Relaxed structures: amorphous La88Nb12 oxide

A learned potential made each cell by melting and quenching, and DFT then relaxed it at 0 K.

A cell of the glass, with its volume free (La33Nb5O62), relaxed in r2SCAN+rVV10:
100
Lattice="11.8144 0 0 0 11.8144 0 0 0 11.8144" pbc="T T T"
O 10.622 3.501 0.064
O 0.433 9.354 0.169
La 0.947 2.074 0.396
La 8.722 7.655 0.401
La 4.226 7.857 0.43
O 3.253 2.777 0.827
La 7.706 3.359 0.764
O 11.582 6.028 0.834
O 11.306 0.312 0.922
O 3.012 5.796 0.859
O 8.891 5.396 1.003
La 4.394 0.647 1.055
Nb 10.564 4.491 1.742
O 5.773 2.827 1.875
O 6.392 0.143 2.09
O 2.153 0.544 2.1
O 2.283 8.539 2.095
O 4.764 9.605 2.252
La 0.721 10.566 2.311
O 0.059 3.147 2.426
La 4.184 4.358 2.516
La 1.432 6.429 2.486
O 8.47 8.23 2.535
O 9.169 3.429 2.653
O 4.405 6.884 2.993
La 7.082 10.076 3.166
O 11.076 5.662 3.391
Nb 3.679 8.718 3.533
O 9.276 11.495 3.473
O 2.343 4.274 3.822
La 6.277 1.697 3.867
La 1.822 1.77 4.093
O 11.231 9.089 4.071
La 10.189 1.935 4.168
La 9.318 7.145 4.411
O 2.604 10.106 4.355
O 0.102 11.773 4.354
O 4.045 1.39 4.604
O 2.421 7.295 4.694
O 5.473 4.013 4.794
Nb 10.184 10.556 4.851
O 4.95 8.82 5.026
O 6.36 11.343 5.094
O 8.071 2.244 5.176
O 8.596 9.522 5.159
O 7.147 6.593 5.341
La 4.704 6.207 5.372
La 0.637 4.924 5.493
O 0.178 2.648 5.69
La 1.069 8.778 5.935
La 4.166 11.149 5.945
O 9.954 0.345 6.037
O 9.893 5.126 6.001
La 7.647 4.249 6.305
La 4.211 2.943 6.653
La 6.852 8.621 6.712
O 11.029 9.969 6.676
O 0.047 6.85 6.796
La 7.765 0.45 6.864
O 2.511 4.545 6.905
O 9.274 7.652 6.958
O 2.383 1.176 7.07
La 0.177 0.222 7.314
O 5.185 7.104 7.437
O 5.433 1.076 7.481
O 2.307 10.171 7.477
Nb 10.173 6.133 7.664
O 5.85 4.22 7.852
O 8.162 2.436 8.02
O 5.172 10.028 8.132
La 1.395 3.135 8.427
O 8.605 5.198 8.407
O 11.424 4.767 8.5
La 3.525 8.294 8.582
La 9.81 9.195 8.727
O 8.301 11.027 8.765
O 7.45 8.249 8.931
La 3.612 0.121 9.103
O 11.355 1.697 9.145
O 3.676 2.575 9.24
La 6.428 6.121 9.308
La 6.314 2.282 9.442
La 9.744 3.283 9.511
O 10.296 7.034 9.533
O 1.274 8.24 9.527
O 11.577 10.665 9.498
O 4.196 6.616 10.164
La 6.661 10.048 10.198
O 1.468 4.065 10.53
La 0.434 6.193 10.47
Nb 1.262 9.938 10.498
O 3.329 9.554 10.608
O 5.322 0.346 10.7
O 1.919 11.807 10.765
O 8.314 1.856 10.896
O 6.261 4.229 10.864
La 3.738 4.31 10.89
La 9.906 0.033 11.035
O 8.912 9.788 11.184
O 6.477 8.023 11.629

A cell of the glass, with its volume free (La33Nb5O62), relaxed in r2SCAN+rVV10:
100
Lattice="11.7865 0 0 0 11.7865 0 0 0 11.7865" pbc="T T T"
La 3.499 4.828 0.114
O 6.513 8.865 0.05
O 8.786 7.184 0.214
O 11.732 8.358 0.324
O 11.089 11.361 0.483
O 11.596 2.826 0.776
La 11.072 5.093 0.827
La 9.615 9.412 0.807
La 3.895 0.549 0.894
O 8.972 4.142 0.87
O 3.483 9.994 0.932
O 8.138 11.287 1.214
La 9.696 1.431 1.377
O 4.275 7.035 1.408
La 1.139 10.065 1.43
O 1.741 0.664 1.473
O 3.74 2.936 1.482
O 1.538 5.063 1.749
La 6.937 7.137 1.698
O 6.536 4.738 1.859
O 7.55 2.238 2.24
Nb 8.289 4.264 2.726
La 1.376 2.672 2.761
La 4.416 9.073 2.848
O 8.479 9.03 2.965
La 5.373 2.746 3.211
O 10.029 3.549 3.155
O 5.011 11.424 3.154
O 8.439 6.069 3.348
La 2.739 6.106 3.4
La 7.471 11.158 3.355
O 2.344 8.531 3.46
O 0.091 10.274 3.469
O 9.681 0.304 3.624
O 6.055 7.816 4.034
O 3.046 1.973 4.217
O 4.468 4.72 4.165
O 7.426 3.77 4.402
O 0.045 1.522 4.565
O 1.435 4.369 4.68
Nb 11.16 11.489 4.731
La 8.943 8.022 5.01
La 9.386 2.388 5.113
La 6.343 5.794 5.134
La 3.561 0.092 5.303
O 11.14 6.705 5.3
O 7.571 0.7 5.366
O 5.307 2.009 5.449
La 0.967 8.79 5.434
O 10.455 9.737 5.55
O 2.042 6.639 5.777
O 1.122 11.189 5.853
Nb 0.468 5.358 6.005
La 3.6 3.508 6.121
O 10.901 3.98 6.35
O 10.276 0.508 6.464
Nb 6.634 1.439 6.804
O 7.965 9.186 6.813
O 3.389 9.286 6.785
O 4.686 5.517 6.869
La 0.535 1.746 7.043
O 7.783 5.999 7.023
O 5.222 11.753 7.021
O 8.033 2.773 7.077
O 2.759 1.207 7.305
O 1.752 3.987 7.486
La 5.798 9.58 7.548
La 3.186 7.071 7.838
O 5.39 2.771 7.935
O 0.393 5.984 7.897
O 0.261 9.119 7.876
La 9.941 10.206 7.871
La 9.738 5.308 8.118
O 7.415 0.49 8.422
La 1.928 10.585 8.414
La 6.186 4.903 8.545
O 11.702 0.171 8.855
O 9.843 7.452 8.885
O 5.406 7.603 8.928
La 9.256 1.97 8.954
O 11.503 3.03 9.057
La 4.361 1.045 9.158
Nb 1.164 4.385 9.314
O 8.258 4.143 9.568
O 2.409 8.67 9.633
O 5.165 10.502 9.648
O 2.401 5.841 9.854
La 0.232 7.659 9.87
La 7.873 7.745 9.99
O 8.825 9.826 10.141
O 2.187 3.223 10.381
O 11.566 5.319 10.384
O 2.61 0.177 10.472
O 5.493 4.908 10.757
La 7.139 11.323 10.857
La 0.623 1.225 10.971
O 8.626 1.517 11.018
La 4.332 8.595 10.977
O 5.573 1.396 11.178
La 7.029 3.33 11.608

A cell of the glass, with its volume free (La34Nb4O61), relaxed in r2SCAN+rVV10:
99
Lattice="11.7251 0 0 0 11.7251 0 0 0 11.7251" pbc="T T T"
La 10.022 10.862 0.056
O 10.186 3.155 0.217
O 11.525 9.009 0.167
O 10.664 6.098 0.412
O 3.285 4.744 0.474
La 1.498 1.094 0.782
O 6.434 2.134 0.844
La 5.513 4.904 0.901
Nb 9.417 4.764 0.952
La 6.648 11.217 0.969
La 1.107 5.039 1.245
O 8.236 9.412 1.171
La 1.972 9.513 1.17
O 4.973 9.591 1.738
O 11.394 0.113 1.874
O 8.527 6.476 1.977
O 8.174 3.743 2.197
O 1.314 2.936 2.323
O 1.083 7.018 2.402
O 2.778 0.334 2.459
La 10.61 7.85 2.452
O 10.632 4.473 2.616
O 8.181 0.899 2.716
La 10.29 2.032 2.67
La 6.547 7.967 2.653
Nb 6.749 2.324 2.781
O 5.109 3.507 2.808
O 4.881 6.323 2.767
O 5.594 0.93 3.342
O 2.169 9.557 3.511
La 3.249 2.25 3.7
La 2.924 7.352 3.849
La 4.451 10.639 3.767
La 8.755 5.192 4.207
O 10.618 9.542 4.173
O 6.88 9.677 4.208
La 0.822 11.335 4.336
O 10.7 6.6 4.393
O 7.14 3.263 4.535
O 10.428 0.781 4.584
O 6.992 6.571 4.64
La 5.187 4.967 4.815
La 8.685 10.925 4.769
La 0.402 4.625 4.868
O 2.732 5.14 4.925
O 4.511 8.659 5.111
O 3.122 0.162 5.301
O 1.052 2.344 5.279
O 4.505 2.84 5.843
O 10.01 3.843 5.802
O 1.966 7.763 5.95
La 11.46 8.24 6.015
La 6.494 8.164 6.352
O 0.794 10.498 6.516
O 8.236 0.68 6.651
La 10.448 1.716 6.694
La 6.636 2.351 6.741
La 3.171 9.738 6.83
O 5.057 6.167 6.934
O 9.324 7.165 6.857
La 2.587 1.876 6.986
O 0.276 5.607 7.1
O 8.415 9.636 7.132
La 2.619 6.039 7.372
La 9.742 5.104 7.885
O 5.293 9.496 7.987
O 0.518 1.395 8.139
O 7.411 4.109 8.076
O 3.096 0.03 8.378
Nb 9.275 8.382 8.388
O 11.108 8.945 8.443
O 2.636 3.807 8.453
O 9.809 2.888 8.843
O 7.427 7.518 8.822
O 2.301 8.616 8.818
La 7.146 10.911 8.839
O 6.207 1.367 8.9
La 6.01 5.666 9.015
La 0.958 10.9 9.033
O 3.668 6.059 9.56
O 9.912 6.849 9.554
La 0.057 2.746 9.944
O 8.828 9.509 9.964
La 4.223 0.846 10.167
La 0.545 7.407 10.237
La 7.798 2.574 10.342
Nb 3.124 4.326 10.281
La 4.244 8.632 10.319
O 5.022 3.801 10.35
O 1.156 4.965 10.535
O 11.599 0.49 10.705
O 5.587 10.703 10.684
O 2.47 2.436 10.776
O 8.171 0.374 10.941
O 2.572 11.005 11.139
O 7.998 4.889 11.339
La 8.201 7.526 11.262
O 5.968 7.015 11.394
O 2.465 7.841 11.564

A cell of the glass, with its volume free (La33Nb5O62), relaxed in r2SCAN+rVV10:
100
Lattice="12.0141 0 0 0 12.0141 0 0 0 12.0141" pbc="T T T"
O 11.296 8.459 0.111
La 6.966 9.388 0.153
O 2.569 8.002 0.323
O 2.305 11 0.414
O 7.856 4.488 0.501
La 11.919 10.651 0.46
O 9.898 11.805 0.487
La 10.066 3.779 0.663
O 4.372 1.657 0.898
O 0.111 2.533 1.092
O 1.984 5.286 1.145
O 11.131 5.79 1.176
La 2.558 3.086 1.439
La 4.145 6.38 1.407
O 7.156 0.891 1.484
La 6.335 3.147 1.584
La 9.64 7.589 1.832
O 5.109 9.502 1.923
La 5.256 11.88 1.945
O 8.253 9.63 2.106
O 4.43 4.051 2.472
La 2.75 9.393 2.507
La 8.963 11.92 2.535
O 9.699 2.269 2.595
O 11.461 0.041 2.727
Nb 11.734 1.926 2.841
O 2.54 7.269 2.997
O 1.592 1.769 3.177
La 0.638 5.894 3.17
O 7.908 6.949 3.327
O 5.374 6.653 3.471
O 11.523 3.858 3.677
O 11.046 7.528 3.658
O 7.074 4.096 3.825
La 6.409 8.914 3.819
O 5.235 1.291 4.045
O 6.934 11.294 4.037
O 1.092 9.797 4.082
O 2.427 4.685 4.477
Nb 6.97 5.894 4.609
La 4.392 3.437 4.741
La 9.323 3.528 4.684
O 4.106 9.237 4.709
La 1.199 11.912 4.866
O 11.484 1.583 4.974
La 3.538 6.809 5.058
Nb 6.427 0.566 5.302
O 8.142 1.361 5.399
La 11.604 8.586 5.546
O 2.636 1.976 5.659
O 8.575 5.513 5.669
La 0.919 3.546 5.813
O 5.441 5.275 5.833
O 6.68 7.602 5.761
O 1.033 6.752 5.872
O 11.4 10.996 6.418
O 5.814 11.433 6.645
La 10.163 0.952 6.72
O 5.694 2.23 6.733
O 10.634 3.54 6.777
O 2.24 11.373 6.845
La 3.866 9.726 7.062
O 3.654 7.345 7.296
La 3.239 1.395 7.73
La 5.988 6.827 7.782
La 9.817 5.524 7.862
O 11.022 7.767 7.879
O 1.883 3.505 7.971
O 7.89 3.914 8.025
La 1.434 6.746 8.193
Nb 6.441 2.886 8.364
La 0.611 10.961 8.574
O 11.05 0.956 8.7
O 5.478 8.951 8.773
O 8.212 6.739 9.012
O 1.934 8.908 9.049
O 7.349 1.39 9.078
O 5.596 4.686 9.101
La 6.275 11.141 9.132
O 3.965 11.34 9.051
O 1.636 0.865 9.488
O 4.699 2.406 9.46
La 0.332 2.902 9.634
O 11.851 5.452 9.656
O 3.002 5.789 9.984
La 9.836 8.564 9.982
Nb 3.934 4.206 10.246
O 8.195 10.285 10.165
O 11.111 10.618 10.301
La 9.475 0.5 10.433
La 3.718 9.018 10.667
O 10.234 2.709 10.751
La 7.068 5.93 10.945
La 3.395 0.552 11.023
O 2.543 3.099 10.976
O 5.351 10.997 11.409
O 5.508 7.527 11.647
La 0.758 6.568 11.665
O 8.473 7.636 11.721
O 4.924 4.527 11.781
